Relaxed structures from a DFT study of a free-standing (-111) film of 6 cation layers cut from monoclinic (P21/c) HfO2; bare, doped with 2 Sc for Hf and 1 O vacancy per 44 Å² cell

They can include metastable forms, forms that only their symmetry keeps from distorting, and reference structures, such as a clean host or a free molecule. Many lattices were held, and may come from another functional. Learned potentials proposed many of the starting structures, and made any amorphous part.

A film (22 Hf, 47 O and 2 Sc atoms), relaxed in r2SCAN+rVV10:
71
Lattice="6.6928 0 0 3.2212 6.5086 0 0 0 31.7" pbc="T T F"
O 8.45 4.349 6.999
O 5.493 3.5 7.439
O 0.267 0.157 7.556
O 3.35 2.331 7.911
Hf 3.511 4.442 7.89
Hf 5.336 1.556 8.159
O 7.193 6.478 8.174
Hf 2.046 0.847 8.448
Hf 7.097 4.424 8.43
O 7.285 2.289 8.94
O 5.104 5.374 9.15
O 2.328 4.529 9.494
O 5.089 1.855 10.119
O 2.329 1.127 10.498
O 6.838 4.212 10.729
Hf 7.043 2.048 11.041
O 0.163 0.005 11.169
Hf 5.327 5.586 11.273
Hf 8.78 4.955 11.473
O 4.03 4.051 11.615
Hf 3.819 2.033 11.745
O 7.282 6.369 12.034
O 1.86 2.929 12.251
O 5.745 2.15 12.612
O 5.116 6.038 13.284
O 9.017 5.226 13.656
O 3.588 1.812 13.875
Hf 7.043 6.133 14.175
O 6.846 4.106 14.293
Hf 2.09 3.226 14.441
Hf 5.556 2.55 14.611
O 7.492 1.667 14.743
Hf 3.827 6.148 14.862
O 4.065 3.964 15.175
O 5.323 0.548 15.388
O 5.761 6.249 15.765
O 1.888 3.643 16.421
O 5.801 2.835 16.796
O 3.59 5.93 17.008
Hf 3.834 3.749 17.312
O 3.634 1.719 17.458
Hf 5.567 0.83 17.575
Hf 2.341 0.153 17.755
O 7.497 5.785 17.882
Hf 7.287 3.762 18.011
O 0.847 1.572 18.317
O 5.324 4.668 18.537
O 2.535 3.872 18.875
O 5.392 1.2 19.583
O 2.566 0.447 19.953
O 7.061 3.519 20.15
Hf 7.305 1.346 20.447
O 3.647 5.838 20.664
Hf 5.57 4.94 20.785
Hf 2.337 4.272 20.856
O 4.267 3.365 20.971
Hf 4.081 1.34 21.156
O 7.552 5.687 21.39
O 2.091 2.251 21.693
O 6.054 1.563 22.092
O 5.429 5.227 22.808
O 2.521 4.466 22.967
O 3.842 1.093 23.229
Sc 7.418 5.418 23.502
Hf 2.356 2.479 23.77
Hf 5.789 1.818 24.052
Sc 3.907 5.368 24.118
O 7.17 3.421 24.205
O 1.139 0.947 24.33
O 4.124 3.22 24.661
O 8.793 6.382 24.701

A film (22 Hf, 47 O and 2 Sc atoms), relaxed in r2SCAN+rVV10:
71
Lattice="6.6928 0 0 3.2212 6.5086 0 0 0 31.7" pbc="T T F"
O 8.468 4.336 6.976
O 5.511 3.488 7.414
O 0.284 0.145 7.534
O 3.368 2.32 7.89
Hf 3.53 4.43 7.867
Hf 5.354 1.545 8.135
O 7.21 6.467 8.145
Hf 2.065 0.835 8.424
Hf 7.115 4.413 8.407
O 7.304 2.277 8.915
O 5.123 5.362 9.127
O 2.346 4.518 9.47
O 5.108 1.843 10.095
O 2.348 1.115 10.473
O 6.856 4.201 10.705
Hf 7.062 2.037 11.016
O 3.403 6.503 11.144
Hf 5.345 5.575 11.25
Hf 8.799 4.944 11.449
O 4.049 4.039 11.593
Hf 3.838 2.021 11.721
O 7.301 6.357 12.011
O 1.879 2.917 12.226
O 5.765 2.137 12.588
O 5.134 6.03 13.261
O 9.036 5.215 13.632
O 3.607 1.801 13.851
Hf 7.061 6.122 14.152
O 6.865 4.094 14.268
Hf 2.109 3.215 14.413
Hf 5.575 2.537 14.587
O 7.511 1.657 14.719
Hf 3.844 6.139 14.839
O 4.085 3.954 15.148
O 5.341 0.536 15.365
O 5.779 6.235 15.742
O 1.908 3.632 16.394
O 5.821 2.823 16.773
O 3.608 5.922 16.987
Hf 3.855 3.738 17.279
O 3.651 1.709 17.43
Hf 5.584 0.819 17.564
Hf 2.358 0.146 17.732
O 7.514 5.772 17.858
Hf 7.308 3.749 17.983
O 0.864 1.561 18.304
O 5.34 4.656 18.512
O 2.558 3.86 18.843
O 5.399 1.191 19.569
O 2.596 0.42 19.925
O 7.08 3.519 20.12
Hf 7.323 1.336 20.439
O 3.663 5.826 20.643
Hf 5.584 4.934 20.732
Hf 2.369 4.229 20.823
O 4.296 3.365 20.94
Hf 4.085 1.352 21.152
O 7.577 5.663 21.386
O 2.125 2.242 21.633
O 6.056 1.579 22.07
O 5.467 5.248 22.78
O 2.543 4.481 22.936
O 3.867 1.031 23.22
Hf 7.46 5.388 23.471
Sc 2.378 2.424 23.775
Hf 5.815 1.829 24.04
Sc 3.938 5.327 24.114
O 7.149 3.483 24.171
O 1.08 0.937 24.309
O 4.243 3.239 24.597
O 8.753 6.328 24.724

A film (22 Hf, 47 O and 2 Sc atoms), relaxed in r2SCAN+rVV10:
71
Lattice="6.6928 0 0 3.2212 6.5086 0 0 0 31.7" pbc="T T F"
O 8.483 4.336 6.989
O 5.526 3.486 7.426
O 0.3 0.142 7.545
O 3.384 2.315 7.894
Hf 3.545 4.426 7.879
Hf 5.371 1.542 8.146
O 7.228 6.464 8.166
Hf 2.08 0.832 8.436
Hf 7.13 4.41 8.42
O 7.32 2.275 8.926
O 5.137 5.36 9.139
O 2.363 4.511 9.483
O 5.123 1.845 10.105
O 2.363 1.115 10.484
O 6.872 4.2 10.717
Hf 7.078 2.036 11.026
O 3.418 6.501 11.153
Hf 5.361 5.574 11.262
Hf 8.815 4.943 11.461
O 4.066 4.039 11.608
Hf 3.853 2.019 11.731
O 7.316 6.356 12.022
O 1.895 2.916 12.237
O 5.781 2.133 12.598
O 5.149 6.033 13.272
O 9.051 5.216 13.643
O 3.622 1.8 13.862
Hf 7.075 6.121 14.165
O 6.878 4.093 14.272
Hf 2.125 3.214 14.422
Hf 5.59 2.537 14.595
O 0.834 1.657 14.733
Hf 3.861 6.139 14.851
O 4.099 3.954 15.155
O 5.357 0.536 15.376
O 5.795 6.231 15.759
O 1.92 3.643 16.399
O 5.834 2.826 16.778
O 3.623 5.921 16.998
Hf 3.872 3.739 17.285
O 3.666 1.709 17.43
Hf 5.599 0.82 17.568
Hf 2.371 0.152 17.751
O 7.53 5.775 17.886
Hf 7.318 3.748 17.988
O 0.875 1.565 18.308
O 5.355 4.657 18.523
O 2.571 3.843 18.844
O 5.413 1.206 19.571
O 2.607 0.441 19.953
O 7.094 3.526 20.133
Hf 7.322 1.344 20.461
O 3.674 5.825 20.613
Hf 5.592 4.945 20.749
Hf 2.378 4.251 20.808
O 4.301 3.373 20.954
Hf 4.133 1.362 21.169
O 7.579 5.676 21.392
O 2.132 2.26 21.679
O 6.077 1.521 22.078
O 5.463 5.227 22.803
O 2.542 4.495 22.906
O 3.844 1.055 23.242
Hf 7.46 5.414 23.473
Hf 2.37 2.467 23.788
Sc 5.864 1.787 24.07
O 7.215 3.492 24.184
Sc 3.906 5.351 24.154
O 1.177 0.937 24.373
O 3.991 3.313 24.707
O 8.784 6.293 24.711

A bulk crystal (Sc2O3), relaxed in r2SCAN+rVV10 with the lattice free:
{"group": "Ia-3", "cell": {"a": 9.81}, "sites": [["O", "48e", 0.1083, 0.1546, 0.619], ["Sc", "8b", 0.25, 0.25, 0.25], ["Sc", "24d", 0, 0.25, 0.4642]]}

A film (22 Hf, 47 O and 2 Sc atoms), relaxed in r2SCAN+rVV10:
71
Lattice="6.6928 0 0 3.2212 6.5086 0 0 0 32.1" pbc="T T F"
O 8.487 4.306 6.988
O 5.532 3.455 7.428
O 0.306 0.111 7.542
O 3.389 2.282 7.884
Hf 3.55 4.395 7.877
Hf 5.376 1.51 8.146
O 7.235 6.432 8.172
Hf 2.085 0.802 8.434
Hf 7.136 4.378 8.42
O 7.324 2.242 8.926
O 5.143 5.329 9.136
O 2.37 4.474 9.482
O 5.127 1.817 10.105
O 2.367 1.085 10.484
O 6.877 4.167 10.715
Hf 7.082 2.003 11.028
O 3.421 6.468 11.146
Hf 5.366 5.542 11.257
Hf 8.819 4.91 11.459
O 4.071 4.008 11.609
Hf 3.857 1.989 11.732
O 7.32 6.325 12.016
O 1.899 2.884 12.241
O 5.786 2.098 12.601
O 5.151 6.009 13.265
O 9.055 5.185 13.64
O 3.625 1.771 13.861
Hf 7.079 6.091 14.158
O 6.885 4.061 14.266
Hf 2.129 3.185 14.428
Hf 5.592 2.512 14.597
O 0.842 1.63 14.751
Hf 3.867 6.106 14.845
O 4.097 3.925 15.157
O 5.36 0.505 15.366
O 5.802 6.179 15.749
O 1.924 3.637 16.416
O 5.837 2.802 16.774
O 3.621 5.903 16.995
Hf 3.864 3.711 17.303
O 3.657 1.677 17.385
Hf 5.594 0.799 17.547
Hf 2.363 0.126 17.739
O 7.535 5.754 17.926
Hf 7.319 3.723 17.989
O 0.866 1.552 18.297
O 5.35 4.621 18.491
O 2.631 3.811 18.929
O 5.407 1.244 19.537
O 2.535 0.43 19.885
O 7.077 3.518 20.099
Hf 7.306 1.349 20.414
Sc 5.647 5.034 20.622
O 3.635 5.791 20.669
Hf 2.198 4.384 20.858
Sc 4.099 1.146 21.093
O 7.488 5.682 21.431
O 2.355 2.381 21.51
O 5.93 1.828 21.935
O 5.39 4.931 22.628
O 2.502 4.448 22.944
O 3.838 0.97 23.219
Hf 2.405 2.455 23.611
O 1.054 0.887 23.686
Hf 7.22 5.371 23.75
Hf 5.782 1.769 23.914
Hf 4.127 5.355 24.137
O 7.245 3.295 24.214
O 4.146 3.152 24.532
O 8.895 6.338 24.671
O 5.825 5.577 25.112

A film (22 Hf, 47 O and 2 Sc atoms), relaxed in r2SCAN+rVV10:
71
Lattice="6.6928 0 0 3.2212 6.5086 0 0 0 32.1" pbc="T T F"
O 8.484 4.279 7.006
O 5.529 3.429 7.445
O 0.302 0.086 7.56
O 3.386 2.258 7.908
Hf 3.547 4.37 7.894
Hf 5.373 1.485 8.166
O 7.231 6.408 8.187
Hf 7.132 4.353 8.437
Hf 2.082 0.778 8.454
O 7.321 2.218 8.946
O 5.14 5.304 9.154
O 2.366 4.45 9.499
O 5.125 1.791 10.125
O 2.364 1.06 10.503
O 6.873 4.141 10.734
Hf 7.077 1.977 11.049
O 3.417 6.443 11.163
Hf 5.361 5.517 11.274
Hf 8.815 4.885 11.475
O 4.067 3.982 11.626
Hf 3.855 1.964 11.751
O 7.317 6.299 12.032
O 1.896 2.859 12.258
O 5.783 2.072 12.624
O 5.146 5.988 13.28
O 9.05 5.16 13.654
O 3.621 1.745 13.88
Hf 7.079 6.066 14.171
O 6.881 4.037 14.283
Hf 2.126 3.159 14.441
Hf 5.587 2.489 14.625
O 0.839 1.606 14.776
Hf 3.857 6.081 14.858
O 4.092 3.902 15.174
O 5.355 0.481 15.383
O 5.796 6.153 15.757
O 1.921 3.611 16.425
O 5.836 2.784 16.809
O 3.619 5.885 17.008
Hf 3.845 3.692 17.333
O 3.655 1.655 17.393
Hf 5.594 0.779 17.578
Hf 2.36 0.115 17.726
O 7.517 5.733 17.925
Hf 7.346 3.701 18.015
O 0.876 1.524 18.332
O 5.331 4.61 18.539
O 2.606 3.787 18.928
O 5.411 1.204 19.562
O 2.573 0.396 19.888
O 7.026 3.495 20.121
Hf 7.311 1.335 20.456
Hf 5.672 5.02 20.642
O 3.699 5.774 20.711
Sc 2.211 4.359 20.875
Sc 4.112 1.148 21.132
O 7.464 5.667 21.449
O 2.34 2.327 21.521
O 5.918 1.827 21.955
O 5.38 4.832 22.624
O 2.472 4.425 22.984
O 3.842 0.933 23.246
Hf 2.388 2.43 23.601
O 1.039 0.837 23.653
Hf 7.248 5.338 23.762
Hf 5.774 1.742 23.941
Hf 4.102 5.318 24.146
O 7.236 3.25 24.246
O 4.141 3.121 24.533
O 8.895 6.31 24.715
O 5.815 5.538 25.094

A film (22 Hf, 47 O and 2 Sc atoms), relaxed in r2SCAN+rVV10:
71
Lattice="6.6928 0 0 3.2212 6.5086 0 0 0 32.1" pbc="T T F"
O 8.447 4.267 6.982
O 5.492 3.416 7.421
O 0.266 0.072 7.535
O 3.349 2.243 7.877
Hf 3.51 4.356 7.87
Hf 5.336 1.471 8.139
O 7.194 6.394 8.165
Hf 2.045 0.763 8.428
Hf 7.096 4.339 8.413
O 7.284 2.204 8.919
O 5.103 5.29 9.13
O 2.33 4.435 9.476
O 5.088 1.779 10.098
O 2.328 1.047 10.477
O 6.837 4.129 10.708
Hf 7.042 1.966 11.021
O 3.381 6.431 11.139
Hf 5.325 5.505 11.251
Hf 8.78 4.873 11.452
O 4.032 3.97 11.602
Hf 3.819 1.95 11.724
O 7.28 6.287 12.01
O 1.86 2.846 12.233
O 5.747 2.061 12.594
O 5.111 5.973 13.259
O 9.016 5.148 13.631
O 3.586 1.732 13.854
Hf 7.041 6.054 14.153
O 6.846 4.024 14.261
Hf 2.091 3.147 14.414
Hf 5.553 2.473 14.591
O 0.803 1.594 14.744
Hf 3.824 6.07 14.839
O 4.059 3.888 15.144
O 5.323 0.469 15.359
O 5.76 6.147 15.742
O 1.892 3.598 16.402
O 5.791 2.778 16.772
O 3.585 5.856 16.989
Hf 3.825 3.676 17.29
O 3.623 1.642 17.376
Hf 5.566 0.76 17.56
Hf 2.322 0.112 17.723
O 7.489 5.707 17.908
Hf 7.296 3.666 17.974
O 0.84 1.522 18.264
O 5.297 4.581 18.525
O 2.584 3.767 18.913
O 5.371 1.174 19.533
O 2.547 0.376 19.885
O 7.031 3.528 20.102
Sc 7.23 1.327 20.405
Hf 5.636 5.029 20.616
O 3.661 5.666 20.665
Hf 2.181 4.333 20.849
Sc 4.11 1.155 21.103
O 7.468 5.661 21.44
O 2.438 2.397 21.512
O 5.87 1.871 21.939
O 5.379 4.903 22.626
O 2.46 4.452 22.962
O 3.819 0.93 23.249
O 1.03 0.864 23.643
Hf 2.392 2.438 23.593
Hf 7.222 5.364 23.789
Hf 5.768 1.766 23.906
Hf 4.091 5.349 24.143
O 7.233 3.274 24.229
O 4.129 3.147 24.512
O 8.89 6.326 24.703
O 5.791 5.556 25.118

A film (22 Hf, 47 O and 2 Sc atoms), relaxed in r2SCAN+rVV10:
71
Lattice="6.6928 0 0 3.2212 6.5086 0 0 0 32.2" pbc="T T F"
O 8.484 4.345 6.99
O 5.522 3.512 7.432
O 0.305 0.158 7.552
O 3.385 2.343 7.928
Hf 3.547 4.455 7.874
O 7.22 6.483 8.146
Hf 5.364 1.564 8.158
Hf 7.126 4.431 8.421
Hf 2.081 0.85 8.453
O 7.317 2.294 8.93
O 5.138 5.384 9.17
O 2.359 4.556 9.47
O 5.126 1.835 10.118
O 2.354 1.132 10.501
O 6.864 4.208 10.717
Hf 7.071 2.051 11.034
O 0.213 0.006 11.226
Hf 5.362 5.594 11.3
Hf 8.81 4.94 11.437
O 4.068 4.05 11.593
Hf 3.847 2.038 11.756
O 7.321 6.369 11.975
O 1.884 2.933 12.237
O 5.786 2.166 12.613
O 5.195 6.006 13.395
O 9.041 5.182 13.583
O 3.617 1.822 13.863
Sc 7.168 6.13 14.019
O 6.88 4.127 14.391
Hf 2.096 3.199 14.452
Hf 5.585 2.566 14.61
O 0.862 1.614 14.743
Hf 3.716 6.105 14.759
O 4.097 3.984 15.156
O 5.338 0.538 15.338
O 1.95 3.609 16.428
O 5.828 2.816 16.775
O 3.853 5.988 16.824
Hf 3.866 3.755 17.317
O 3.664 1.721 17.419
Hf 5.575 0.814 17.52
O 7.448 5.763 17.592
Sc 2.379 0.21 17.939
Hf 7.309 3.762 18.001
O 0.805 1.572 18.35
O 5.351 4.626 18.565
O 2.537 3.993 18.867
O 5.347 1.073 19.556
O 2.557 0.408 19.973
O 7.085 3.49 20.147
Hf 7.277 1.307 20.436
Hf 5.559 4.876 20.724
O 3.635 5.805 20.667
Hf 2.321 4.261 20.923
O 4.248 3.311 20.954
Hf 4.078 1.28 21.162
O 7.5 5.625 21.478
O 2.094 2.211 21.693
O 6.008 1.541 22.063
O 5.339 5.206 22.726
O 2.536 4.446 23.05
O 3.829 1.02 23.255
Hf 2.374 2.466 23.746
Hf 7.237 5.388 23.783
Hf 5.779 1.757 24.037
O 7.163 3.338 24.105
O 1.068 0.957 24.205
Hf 4.134 5.369 24.309
O 4.154 3.148 24.646
O 8.845 6.328 24.763
O 5.88 5.496 25.21

A film (22 Hf, 47 O and 2 Sc atoms), relaxed in r2SCAN+rVV10:
71
Lattice="6.6928 0 0 3.2212 6.5086 0 0 0 32.1" pbc="T T F"
O 8.473 4.32 6.982
O 5.517 3.469 7.419
O 0.292 0.123 7.537
O 3.375 2.294 7.876
Hf 3.537 4.408 7.87
Hf 5.362 1.524 8.139
O 7.222 6.445 8.173
Hf 2.071 0.815 8.43
Hf 7.122 4.39 8.414
O 7.309 2.255 8.917
O 5.128 5.341 9.133
O 2.358 4.48 9.476
O 5.112 1.837 10.096
O 2.353 1.099 10.478
O 6.861 4.182 10.708
Hf 7.065 2.018 11.021
O 3.407 6.481 11.134
Hf 5.351 5.559 11.253
Hf 8.804 4.925 11.448
O 4.06 4.025 11.612
Hf 3.846 2.004 11.725
O 7.304 6.34 12.007
O 1.884 2.899 12.227
O 5.774 2.097 12.595
O 5.136 6.041 13.269
O 9.043 5.203 13.624
O 3.607 1.795 13.856
Hf 7.07 6.108 14.148
O 6.864 4.076 14.231
Hf 2.106 3.203 14.411
Hf 5.571 2.531 14.599
O 0.83 1.646 14.78
Hf 3.836 6.121 14.833
O 4.076 3.954 15.15
O 5.337 0.515 15.34
O 5.84 6.197 15.782
O 1.909 3.683 16.383
O 5.758 2.83 16.743
O 3.592 5.931 16.959
Hf 3.82 3.752 17.278
Sc 5.628 0.944 17.466
O 3.624 1.659 17.49
Hf 2.204 0.228 17.699
Sc 7.314 3.586 17.961
O 0.819 1.581 18.28
O 5.556 4.785 18.38
O 2.476 4.129 18.782
O 5.378 0.949 19.497
O 2.554 0.391 19.848
O 7.064 3.417 20.112
Hf 7.26 1.265 20.399
Hf 5.588 4.85 20.63
O 4.251 3.269 20.703
O 3.673 5.768 20.665
Hf 2.317 4.222 20.824
Hf 4.084 1.244 21.05
O 7.506 5.596 21.386
O 2.124 2.178 21.611
O 5.992 1.546 21.99
O 5.376 5.059 22.643
O 2.543 4.388 22.965
O 3.838 0.962 23.164
Hf 2.385 2.409 23.664
Hf 7.252 5.326 23.703
O 1.072 0.878 24.039
Hf 5.783 1.703 23.966
O 7.191 3.275 24.087
Hf 4.145 5.307 24.209
O 4.162 3.089 24.571
O 8.857 6.274 24.686
O 5.884 5.463 25.118

A film (22 Hf, 47 O and 2 Sc atoms), relaxed in r2SCAN+rVV10:
71
Lattice="6.6928 0 0 3.2212 6.5086 0 0 0 32.1" pbc="T T F"
O 8.475 4.363 6.98
O 5.515 3.524 7.425
O 0.289 0.192 7.54
O 3.373 2.375 7.943
Hf 3.533 4.476 7.876
O 3.982 0.001 8.118
Hf 5.358 1.584 8.15
Hf 2.068 0.878 8.436
Hf 7.121 4.457 8.409
O 7.308 2.319 8.937
O 5.127 5.405 9.132
O 2.337 4.611 9.468
O 5.118 1.838 10.115
O 2.351 1.14 10.489
O 6.863 4.234 10.712
Hf 7.061 2.069 11.037
O 0.194 0.035 11.219
Hf 5.354 5.6 11.25
O 4.038 4.063 11.541
Hf 8.804 4.972 11.463
Hf 3.842 2.051 11.738
O 7.31 6.384 12.035
O 1.88 2.945 12.246
O 5.754 2.248 12.601
O 5.172 5.943 13.277
O 9.025 5.204 13.649
O 3.616 1.795 13.862
Hf 7.069 6.121 14.186
Hf 2.127 3.207 14.446
O 6.883 4.111 14.498
O 7.48 1.643 14.628
Hf 5.563 2.534 14.623
Hf 3.894 6.128 14.828
O 4.092 3.968 15.133
O 5.361 0.508 15.396
O 5.794 6.419 15.758
O 1.971 3.327 16.46
O 5.595 2.626 16.871
O 3.644 5.827 16.963
Sc 3.841 3.828 17.3
Hf 5.736 0.67 17.537
O 7.537 5.759 17.776
Sc 5.53 6.464 17.769
Hf 7.336 3.668 17.985
O 0.878 1.487 18.272
O 5.402 4.584 18.507
O 2.552 3.716 18.87
O 5.346 1.203 19.473
O 2.594 0.408 19.894
O 7.084 3.453 20.106
Hf 7.331 1.292 20.386
O 3.626 5.778 20.444
Hf 5.585 4.882 20.651
Hf 2.348 4.245 20.863
O 4.294 3.329 21.007
Hf 4.092 1.282 21.084
O 7.525 5.618 21.396
O 2.115 2.199 21.637
O 6.054 1.436 22
O 5.322 5.371 22.622
O 2.568 4.474 22.982
O 3.854 1.052 23.187
Hf 2.4 2.49 23.682
Hf 7.262 5.427 23.685
O 7.154 3.37 23.897
Hf 5.799 1.783 23.959
Hf 4.156 5.414 24.235
O 1.094 1.023 24.257
O 4.183 3.182 24.568
O 8.865 6.348 24.681
O 5.915 5.487 25.12
